Relaxed surfaces of GaTeCl (Pca21)

Miller indices refer to the conventional cell with roughly a = 7.1 Å, b = 7.6 Å, c = 6.8 Å. A slab's termination, or an adsorbate's site, needn't be the most stable one. Unless it was free, the lattice is the bulk crystal's, which may come from another functional.

A (010) slab (8 Cl, 8 Ga and 8 Te atoms), relaxed in r2SCAN+rVV10:
24
Lattice="6.7206 0 0 0 6.9964 0 0 0 27.195" pbc="T T F"
Cl 2.531 0.491 7.138
Cl 5.891 3.007 7.138
Te 2.635 3.894 8.368
Te 5.995 6.601 8.368
Ga 0.036 4.119 8.81
Ga 3.396 6.376 8.81
Ga 0.043 0.627 10.668
Ga 3.404 2.872 10.668
Te 2.639 0.392 11.114
Te 6 3.106 11.114
Cl 2.532 3.995 12.339
Cl 5.893 6.5 12.339
Cl 2.532 0.497 14.856
Cl 5.893 3.002 14.856
Te 2.639 3.89 16.081
Te 6 6.604 16.081
Ga 0.043 4.125 16.527
Ga 3.404 6.37 16.527
Ga 0.036 0.621 18.385
Ga 3.396 2.877 18.385
Te 2.635 0.396 18.827
Te 5.995 3.102 18.827
Cl 2.531 3.989 20.057
Cl 5.891 6.506 20.057
